Relaxed surfaces of RuNi3Si2 (P21/m)

Miller indices refer to the conventional cell with roughly a = 5.5 Å, b = 3.6 Å, c = 6.9 Å, beta = 90.3°. A slab's termination, or an adsorbate's site, needn't be the most stable one. Unless it was free, the lattice is the bulk crystal's, which may come from another functional.

A (210) slab (30 Ni, 10 Ru and 20 Si atoms), relaxed in r2SCAN:
60
Lattice="6.9152 0 0 -0.0904 9.0916 0 0 0 24.1658" pbc="T T F"
Si 0.798 7.739 7.191
Si 2.529 3.176 7.324
Ru 1.286 5.375 7.524
Ni 2.201 0.836 7.552
Ni 0.347 2.785 7.605
Ni 3.026 7.365 7.687
Ni 6.567 0.458 7.779
Ni 3.796 4.997 7.881
Si 5.997 4.614 8.069
Ru 5.603 6.998 8.124
Si 4.362 0.122 8.183
Ni 4.618 2.523 8.194
Si 0.885 1.556 9.358
Si 2.56 6.03 9.476
Ru 1.212 8.243 9.522
Ni 2.195 3.679 9.609
Ni 3.078 1.204 9.849
Ni 0.322 5.728 9.821
Ni 6.486 3.367 9.933
Ni 3.783 7.854 10.084
Ru 5.66 0.848 10.286
Ni 4.703 5.392 10.282
Si 4.31 3.027 10.437
Si 5.984 7.554 10.392
Si 0.847 4.458 11.558
Si 2.541 8.956 11.641
Ru 1.274 2.089 11.688
Ni 2.11 6.625 11.718
Ni 3.056 4.21 11.933
Ni 0.327 8.682 12.001
Ni 3.859 1.672 12.232
Ni 6.498 6.292 12.164
Ni 4.715 8.348 12.448
Ru 5.642 3.793 12.478
Si 4.284 6.017 12.525
Si 6.069 1.424 12.608
Si 2.606 2.855 13.729
Si 0.841 7.419 13.774
Ni 2.212 0.489 13.884
Ru 1.255 5.034 13.88
Ni 3.042 7.119 14.081
Ni 0.429 2.515 14.232
Ni 6.594 0.154 14.345
Ni 3.837 4.677 14.316
Ni 4.72 2.203 14.557
Ru 5.613 6.73 14.644
Si 4.264 8.943 14.69
Si 6.03 4.326 14.807
Ni 2.297 3.359 15.972
Si 2.553 5.76 15.982
Ru 1.222 7.975 16.042
Si 0.918 1.268 16.097
Ni 3.119 0.884 16.285
Ni 0.348 5.423 16.386
Ni 3.799 7.608 16.478
Ru 5.629 0.507 16.642
Ni 6.568 3.097 16.561
Ni 4.715 5.046 16.613
Si 4.386 2.706 16.842
Si 6.026 7.234 16.975

A (100) slab (12 Ni, 4 Ru and 8 Si atoms), relaxed in r2SCAN:
24
Lattice="3.6563 0 0 0 6.9152 0 0 0 24.769" pbc="T T F"
Ni 2.742 4.67 7.532
Ni 2.742 0.296 7.765
Si 0.914 5.952 8.143
Si 2.742 2.507 8.346
Ni 0.914 3.761 8.949
Ru 0.914 1.183 9.411
Ru 2.742 5.596 9.859
Ni 2.742 3.029 10.616
Si 2.742 0.817 10.99
Si 0.914 4.284 11.173
Ni 0.914 6.485 11.603
Ni 0.914 2.103 12.151
Ni 2.742 4.722 12.618
Ni 2.742 0.339 13.166
Si 2.742 2.541 13.596
Si 0.914 6.008 13.779
Ni 0.914 3.796 14.153
Ru 0.914 1.229 14.91
Ru 2.742 5.642 15.358
Ni 2.742 3.064 15.82
Si 0.914 4.318 16.423
Si 2.742 0.873 16.626
Ni 0.914 6.528 17.004
Ni 0.914 2.154 17.237

A (10-1) slab (18 Ni, 6 Ru and 12 Si atoms), relaxed in r2SCAN:
36
Lattice="3.6563 0 0 0 8.8466 0 0 0 26.1245" pbc="T T F"
Si 2.742 2.883 7.392
Ru 0.914 1.206 7.496
Ni 2.742 5.183 7.91
Ni 0.914 7.31 7.854
Si 2.742 8.608 7.964
Ni 0.914 3.526 8.53
Si 0.914 5.639 9.318
Ni 2.742 1.724 9.395
Ni 2.742 7.031 9.606
Ni 0.914 0.053 9.949
Ru 2.742 4.265 10.344
Si 0.914 2.421 10.55
Si 2.742 8.426 11.405
Ru 0.914 6.615 11.543
Ni 2.742 1.909 11.961
Ni 0.914 3.962 12.217
Si 2.742 5.35 12.493
Ni 0.914 0.202 12.631
Ni 2.742 7.38 13.493
Si 0.914 2.233 13.631
Ni 2.742 3.62 13.907
Ni 0.914 5.673 14.163
Ru 2.742 0.967 14.582
Si 0.914 8.003 14.719
Si 2.742 5.161 15.574
Ru 0.914 3.318 15.781
Ni 2.742 7.529 16.175
Ni 0.914 0.551 16.519
Ni 0.914 5.858 16.729
Si 2.742 1.943 16.807
Ni 2.742 4.057 17.594
Ni 0.914 2.399 18.215
Si 0.914 7.821 18.161
Ni 2.742 0.273 18.271
Ru 2.742 6.376 18.629
Si 0.914 4.7 18.733
